Relaxed point defects in In2ZrSe3 (P21/m)

Each is one defect in a periodic cell, named by the atoms that it adds and removes. Nearby atoms may have rearranged, and its site needn't be the most stable one. Unless it was free, the lattice is the bulk crystal's, which may come from another functional.

Zr in place of one Se atom (In16Se23Zr9, charge +6), relaxed in r2SCAN+rVV10:
48
Lattice="-7.5924 0 -9.1963 9.1675 -7.7093 -0.0122 -9.1675 -7.7093 0.0122" pbc="T T T"
Se -4.755 -4.771 -9.157
Se -14.034 -8.73 -9.141
Se -4.799 -8.485 -9.141
Se -1.371 -6.627 -9.12
In -7.838 -2.761 -7.735
Zr -11.704 -4.599 -7.565
Zr -11.721 -8.645 -7.505
Zr -2.396 -8.541 -7.533
In -7.781 -6.668 -7.53
In 1.453 -6.588 -7.485
Zr -2.538 -4.862 -7.499
In -7.624 -10.737 -7.357
Se -12.791 -6.629 -6.206
Se -3.65 -10.483 -6.122
Se -9.516 -8.604 -6.123
Se -0.252 -8.616 -6.069
Se -3.666 -2.823 -6.117
Se -3.659 -6.7 -6.036
Se -9.524 -4.692 -6.035
Se -0.392 -4.778 -5.948
In -6.233 -4.693 -5.471
In -6.326 -8.59 -5.298
In -5.973 -12.465 -5.093
In 3.159 -8.563 -5.127
In -1.49 -10.509 -4.265
In -1.389 -6.769 -4.246
In -10.729 -6.685 -4.207
In -1.515 -2.748 -4.188
Se -7.353 -10.495 -3.264
Se -7.214 -6.65 -3.299
Se 2.041 -10.625 -3.247
Se 1.883 -6.604 -3.196
Se -4.283 -8.614 -3.136
Se -4.002 -12.422 -3.046
Se 5.144 -8.557 -3.01
In 0.695 -8.66 -1.929
In 0.156 -12.508 -1.81
In -9.202 -8.52 -1.84
In 0.178 -4.7 -1.757
Zr -5.387 -10.669 -1.607
Zr -2.28 -8.624 -1.621
Zr 4.047 -6.575 -1.608
Zr 3.912 -10.217 -1.433
Zr -5.499 -6.9 -1.407
Se 2.974 -12.421 -0.148
Se -3.007 -6.661 -0.143
Se -2.953 -10.521 -0.032
Se -2.98 -2.772 -0.013

Zr in place of one Se atom (In16Se23Zr9, charge -2), loosely relaxed in r2SCAN+rVV10:
48
Lattice="-7.5924 0 -9.1963 9.1675 -7.7093 -0.0122 -9.1675 -7.7093 0.0122" pbc="T T T"
Se -4.704 -12.513 -9.198
Se -13.889 -8.681 -9.183
Se -10.506 -6.753 -9.17
Se -10.487 -10.606 -9.141
Se -1.242 -6.75 -9.083
Se -10.479 -2.895 -9.133
In -7.593 -14.326 -7.788
Zr -2.552 -8.688 -7.716
Zr -2.568 -4.817 -7.729
Zr -11.669 -8.676 -7.592
Zr -11.657 -4.831 -7.591
In -7.843 -6.755 -7.462
In -7.844 -10.637 -7.398
In -7.833 -2.844 -7.391
Se -3.63 -10.624 -6.122
Se -12.788 -6.751 -6.087
Se -3.64 -6.748 -6.134
Se -3.626 -2.879 -6.121
Se -9.499 -8.689 -6.034
Se -0.431 -8.724 -5.959
Se -9.493 -4.815 -6.034
Se -0.434 -4.784 -5.968
In -5.899 -8.675 -5.274
In -5.915 -4.803 -5.245
Zr 0.77 -6.757 -4.754
In -5.969 -12.814 -4.557
In 3.196 -8.397 -4.534
In -10.704 -6.745 -4.106
In -1.591 -10.646 -3.998
In -1.604 -2.876 -3.987
In -2.075 -6.753 -3.828
Se -7.11 -10.53 -3.269
Se 2.035 -10.665 -3.239
Se -3.966 -8.676 -3.07
Se -7.23 -6.747 -3.143
Se -3.966 -4.817 -3.062
Se -3.863 -12.546 -2.969
Se 5.322 -8.654 -2.974
In 0.595 -5.012 -2.077
In 0.564 -8.474 -2.024
In 0.21 -12.528 -1.759
In -8.904 -8.746 -1.76
Zr -5.091 -10.595 -1.513
Zr 4.079 -10.597 -1.524
Zr -5.151 -6.75 -1.502
Zr 4.173 -6.739 -1.366
Se 2.808 -8.662 -0.06
Se 2.79 -4.826 -0.078

Zr in place of one Se atom (In16Se23Zr9, charge +3, atomic moments summing to 0.6 μB), loosely relaxed in r2SCAN+rVV10:
48
Lattice="-7.5924 0 -9.1963 9.1675 -7.7093 -0.0122 -9.1675 -7.7093 0.0122" pbc="T T T"
Se -1.286 -6.716 -9.16
Se -4.672 -4.74 -9.188
Se -4.598 -8.576 -9.076
Zr -11.417 -8.577 -7.667
In -7.883 -3.024 -7.748
Zr -11.61 -4.762 -7.606
Zr -2.373 -4.712 -7.564
In -7.709 -14.079 -7.455
Zr -2.436 -8.627 -7.496
In -7.678 -10.504 -7.365
In -7.767 -6.624 -7.341
In -5.71 -0.935 -6.446
Se -12.741 -6.73 -6.201
Se -3.544 -2.78 -6.157
Se -3.563 -10.558 -6.13
Se -9.399 -8.6 -6.022
Se -0.059 -8.58 -6.011
Se -3.491 -6.674 -6.033
Se -9.517 -4.729 -6
Se -0.352 -4.678 -5.9
In -5.938 -8.72 -5.09
In -6.084 -4.742 -5.032
In -6.352 -13.137 -4.464
In -1.528 -6.772 -4.094
In -10.744 -6.72 -4.131
In -1.609 -10.57 -3.984
In -1.592 -2.778 -4.031
Zr 1.513 -8.203 -3.845
Se 4.25 -8.449 -3.315
Se -7.24 -10.729 -3.231
Se -7.258 -6.749 -3.174
Se -4.024 -12.517 -3.068
Se 1.658 -10.658 -2.996
Se -3.952 -8.616 -3.028
Se -4.001 -4.675 -3.042
In 0.788 -5.39 -1.897
In -8.994 -8.794 -1.848
In 0.096 -12.739 -1.585
Zr -5.111 -10.544 -1.578
Zr 3.964 -10.545 -1.558
Zr -5.13 -6.674 -1.615
Zr 4.158 -6.643 -1.4
In 0.028 -8.465 -0.954
Se 2.905 -12.452 -0.039
Se -2.837 -10.595 -0.021
Se -6.194 -8.614 -0.042
Se -2.847 -6.641 -0.026
Se -2.952 -2.771 -0.001

Zr in place of one Se atom (In16Se23Zr9, charge +5, atomic moments summing to 0.5 μB), relaxed in r2SCAN+rVV10:
48
Lattice="-7.5924 0 -9.1963 9.1675 -7.7093 -0.0122 -9.1675 -7.7093 0.0122" pbc="T T T"
Se -10.434 -10.57 -9.176
Se -10.552 -2.762 -9.17
Se -4.646 -8.537 -9.064
Se -1.242 -6.735 -9.072
Se -4.634 -4.75 -9.134
Zr -11.398 -8.57 -7.606
Zr -11.605 -4.749 -7.589
In -7.916 -2.982 -7.621
Zr -2.514 -8.644 -7.483
In 1.396 -6.466 -7.546
Zr -2.355 -4.723 -7.493
In -7.578 -10.405 -7.408
In -7.639 -6.672 -7.391
In -5.626 -0.964 -6.509
Se -12.729 -6.72 -6.164
Se -3.645 -10.593 -6.13
Se -3.53 -2.782 -6.127
Se -9.38 -8.589 -5.999
Se -3.511 -6.648 -6.025
Se -9.495 -4.759 -6.013
Se -0.227 -4.666 -5.977
Se -0.091 -8.582 -5.905
In -5.97 -8.684 -5.038
In -6.088 -4.712 -5.017
In -6.079 -13.085 -4.584
In -1.591 -10.677 -4.147
In -10.654 -6.747 -4.104
In -1.529 -6.463 -4.137
Zr 1.771 -8.311 -3.998
In -1.52 -2.745 -4.005
Se 4.364 -8.413 -3.287
Se -7.239 -10.806 -3.163
Se -7.266 -6.723 -3.171
Se 1.632 -10.628 -2.979
Se -3.954 -8.612 -2.952
Se -4.047 -4.623 -3.023
Se -3.94 -12.51 -2.941
In 0.933 -5.635 -2.005
In -8.92 -8.772 -1.78
In -1.17 -8.666 -1.632
Zr -5.157 -6.607 -1.599
In 0.088 -12.75 -1.531
Zr -5.143 -10.559 -1.534
Zr 3.943 -10.515 -1.514
Zr 4.237 -6.636 -1.299
Se 2.887 -12.428 -0.011
Se -6.22 -8.587 0.001
Se -2.866 -6.636 -0.007

Zr in place of one Se atom (In16Se23Zr9, charge -1, atomic moments summing to 0.6 μB), loosely relaxed in r2SCAN+rVV10:
48
Lattice="-7.5924 0 -9.1963 9.1675 -7.7093 -0.0122 -9.1675 -7.7093 0.0122" pbc="T T T"
Se -4.703 -12.523 -9.19
Se -10.5 -10.608 -9.156
Se -10.494 -2.895 -9.151
Se -10.52 -6.753 -9.128
Se -1.212 -6.748 -9.06
In -7.554 -14.322 -7.82
Zr -2.553 -8.681 -7.72
Zr -2.571 -4.821 -7.727
Zr -11.658 -8.703 -7.571
Zr -11.648 -4.804 -7.567
In -7.847 -6.752 -7.463
In -7.834 -10.616 -7.41
In -7.832 -2.862 -7.416
Se -3.63 -6.747 -6.152
Se -3.646 -10.614 -6.112
Se -12.776 -6.751 -6.1
Se -3.646 -2.887 -6.106
Se -9.499 -8.681 -6.022
Se -0.429 -8.738 -5.971
Se -9.496 -4.822 -6.021
Se -0.435 -4.766 -5.977
In -5.909 -8.657 -5.256
In -5.925 -4.824 -5.238
Zr 0.776 -6.754 -4.772
In -5.949 -12.803 -4.562
In 3.217 -8.411 -4.563
In -10.691 -6.748 -4.106
In -1.597 -10.639 -4.008
In -1.604 -2.877 -3.993
In -2.105 -6.753 -3.824
Se 2.038 -10.66 -3.258
Se -7.111 -10.536 -3.274
Se -7.237 -6.751 -3.137
Se -3.972 -4.819 -3.052
Se -3.978 -8.675 -3.047
Se 5.297 -8.669 -2.954
Se -3.874 -12.538 -2.949
In 0.598 -4.999 -2.08
In 0.571 -8.494 -2.035
In 0.225 -12.501 -1.769
In -8.908 -8.751 -1.76
Zr -5.109 -10.599 -1.52
Zr 4.059 -10.609 -1.531
Zr -5.155 -6.742 -1.506
Zr 4.197 -6.739 -1.338
Se 2.811 -8.679 -0.068
Se 2.79 -4.815 -0.075
Se -6.283 -8.677 0.004

Zr in place of one In atom (In15Se24Zr9, charge +3), loosely relaxed in r2SCAN+rVV10:
48
Lattice="-7.5924 0 -9.1963 9.1675 -7.7093 -0.0122 -9.1675 -7.7093 0.0122" pbc="T T T"
Se -10.521 -10.608 -9.174
Se -10.528 -2.881 -9.175
Se -4.656 -12.544 -9.143
Se -13.811 -8.657 -9.131
Se -10.442 -6.745 -9.13
Zr -2.585 -8.741 -7.669
Zr 0.553 -6.773 -7.704
Zr -2.575 -4.759 -7.673
In -7.704 -10.388 -7.635
Zr -11.545 -8.649 -7.562
Zr -11.553 -4.847 -7.565
In -7.716 -3.111 -7.635
In -7.817 -6.747 -7.266
Se -0.24 -8.608 -6.2
Se -3.617 -6.743 -6.208
Se -0.216 -4.905 -6.224
Se -3.516 -10.566 -6.106
Se -12.71 -6.746 -6.074
Se -3.507 -2.933 -6.105
Se -9.471 -8.748 -5.939
Se -9.477 -4.748 -5.941
In -5.987 -12.508 -5.157
In 3.174 -8.657 -5.181
In -6.01 -8.751 -5.063
In -6.004 -4.725 -5.067
In -10.659 -6.752 -4.083
In -1.684 -6.749 -4.122
In -1.683 -10.718 -3.86
In -1.688 -2.784 -3.863
Se 1.858 -6.738 -3.315
Se -7.207 -6.742 -3.173
Se -4.046 -12.508 -3.056
Se -7.363 -10.561 -3.06
Se 1.813 -10.618 -3.093
Se 5.115 -8.691 -3.069
Se -3.987 -8.67 -3.016
Se -3.982 -4.821 -3.022
In 0.141 -8.629 -1.79
In 0.14 -4.852 -1.786
Zr 3.877 -6.74 -1.741
In 0.416 -12.672 -1.595
Zr 3.983 -10.651 -1.584
Zr -5.179 -10.554 -1.567
In -8.732 -8.498 -1.553
Zr -5.098 -6.737 -1.548
Se 6.266 -6.755 -0.154
Se 2.891 -8.643 -0.065
Se 2.893 -4.852 -0.055

In in place of one Se atom (In17Se23Zr8, charge +1), loosely relaxed in r2SCAN+rVV10:
48
Lattice="-7.5924 0 -9.1963 9.1675 -7.7093 -0.0122 -9.1675 -7.7093 0.0122" pbc="T T T"
Se -4.664 -12.53 -9.186
Se -13.831 -8.67 -9.174
Se -1.359 -6.747 -9.202
Zr -11.497 -8.819 -7.741
Zr -11.494 -4.677 -7.742
Zr -2.487 -8.661 -7.635
In 1.163 -6.745 -7.594
Zr -2.49 -4.835 -7.636
In -7.861 -6.745 -7.364
In -7.836 -10.524 -7.277
In -7.838 -2.971 -7.286
In -4.593 -14.448 -6.746
Se -3.613 -10.664 -6.187
Se -3.611 -2.827 -6.187
Se -0.321 -8.65 -6.055
Se -3.613 -6.747 -6.145
Se -0.326 -4.845 -6.052
Se -9.609 -8.6 -5.93
Se -9.611 -4.893 -5.927
In -5.938 -8.623 -5.157
In -5.938 -4.86 -5.152
In 3.064 -8.675 -4.953
In -6.105 -12.52 -4.945
In -1.676 -10.544 -4.099
In -1.601 -6.752 -4.052
In -1.671 -2.952 -4.101
In -10.711 -6.752 -3.769
Se -7.237 -10.616 -3.23
Se 1.932 -10.581 -3.241
Se 1.854 -6.746 -3.174
Se -3.955 -12.589 -3.11
Se -3.991 -8.682 -3.075
Se 5.21 -8.613 -3.113
Se -7.232 -6.747 -3.13
Se -3.987 -4.81 -3.076
In 0.254 -12.475 -1.847
In -8.91 -8.729 -1.826
In 0.178 -8.724 -1.71
In 0.181 -4.765 -1.715
Zr -5.108 -10.634 -1.628
Zr 4.061 -10.566 -1.639
Zr -5.068 -6.742 -1.553
Zr 3.98 -6.74 -1.573
Se -2.852 -10.658 -0.066
Se 2.9 -8.692 -0.052
Se -2.849 -2.832 -0.067
Se -2.849 -6.745 -0.002
Se 2.895 -4.797 -0.048

In in place of one Se atom (In17Se23Zr8, charge +3), loosely relaxed in r2SCAN+rVV10:
48
Lattice="-7.5924 0 -9.1963 9.1675 -7.7093 -0.0122 -9.1675 -7.7093 0.0122" pbc="T T T"
Se -10.491 -10.648 -9.154
Se -10.489 -2.852 -9.155
Se -1.191 -6.744 -9.092
Zr -11.579 -8.66 -7.65
Zr -2.459 -8.733 -7.56
In 1.624 -6.748 -7.605
Zr -11.582 -4.841 -7.648
Zr -2.474 -4.764 -7.561
In -7.867 -10.63 -7.387
In -7.813 -6.749 -7.408
In -7.881 -2.872 -7.391
Se -3.605 -10.621 -6.155
Se -12.745 -6.749 -6.18
Se -3.676 -6.749 -6.196
Se -3.611 -2.872 -6.158
Se -9.501 -8.685 -6.029
Se -0.302 -8.596 -6.008
Se -0.306 -4.898 -6.018
Se -9.505 -4.82 -6.027
In -5.796 -12.505 -5.272
In 3.357 -8.693 -5.281
In -6.064 -8.716 -5.097
In -6.072 -4.77 -5.089
In -1.49 -10.546 -4.14
In -10.772 -6.759 -4.057
In -1.494 -2.957 -4.145
In -2.068 -6.76 -3.966
In 0.961 -6.717 -3.969
Se -7.235 -10.775 -3.207
Se 1.924 -10.43 -3.205
Se -7.261 -6.748 -3.201
Se -4.004 -12.578 -3.081
Se -4.014 -8.692 -3.056
Se 5.149 -8.628 -3.097
Se -4.012 -4.805 -3.055
In 0.253 -12.505 -1.866
In -8.89 -8.7 -1.845
Zr -5.142 -10.632 -1.586
Zr 4.026 -10.574 -1.599
Zr -5.173 -6.744 -1.567
Zr 4.397 -6.746 -1.419
In 0.136 -8.975 -1.306
In 0.072 -4.472 -1.338
Se 2.906 -12.503 -0.058
Se 2.979 -8.579 -0.082
Se 2.968 -4.922 -0.09
Se -6.259 -8.703 -0.047
Se -2.885 -6.746 -0.027

In in place of one Zr atom (In17Se24Zr7, charge -1), relaxed in r2SCAN+rVV10:
48
Lattice="-7.5924 0 -9.1963 9.1675 -7.7093 -0.0122 -9.1675 -7.7093 0.0122" pbc="T T T"
Se -10.496 -10.589 -9.165
Se -10.497 -2.9 -9.166
Se -10.506 -6.748 -9.143
Zr -11.62 -8.687 -7.607
Zr -2.463 -8.677 -7.64
Zr -11.62 -4.812 -7.609
Zr -2.469 -4.818 -7.644
In -7.785 -10.618 -7.357
In 1.412 -6.742 -7.397
In -7.787 -2.876 -7.367
In -7.824 -6.748 -7.333
Se -3.608 -10.591 -6.168
Se -12.793 -6.745 -6.153
Se -3.592 -6.745 -6.159
Se -3.612 -2.901 -6.166
Se -0.33 -8.657 -6.058
Se -0.337 -4.833 -6.056
Se -9.525 -8.676 -5.986
Se -9.526 -4.815 -5.989
In -5.984 -12.481 -5.097
In -5.965 -8.669 -5.104
In 3.182 -8.712 -5.115
In -5.97 -4.813 -5.101
In -1.617 -10.585 -4.086
In -1.558 -6.75 -4.119
In -1.623 -2.911 -4.083
In -10.888 -6.75 -4.025
Se 1.86 -6.745 -3.251
Se -7.261 -10.588 -3.168
Se 1.904 -10.608 -3.178
Se -7.256 -6.746 -3.178
Se -3.968 -12.449 -3.094
Se 5.196 -8.751 -3.107
Se -3.975 -8.644 -3.03
Se -3.972 -4.845 -3.038
In 0.175 -12.537 -1.856
In -8.989 -8.665 -1.84
In 0.263 -8.649 -1.77
In 0.261 -4.838 -1.776
Zr -5.125 -10.598 -1.589
Zr 4.04 -10.607 -1.602
Zr -5.151 -6.739 -1.572
In 3.985 -6.743 -1.633
Se 2.906 -12.534 -0.029
Se -6.257 -8.661 -0.024
Se 2.903 -8.732 -0.024
Se 6.214 -6.745 -0.013
Se 2.897 -4.76 -0.023
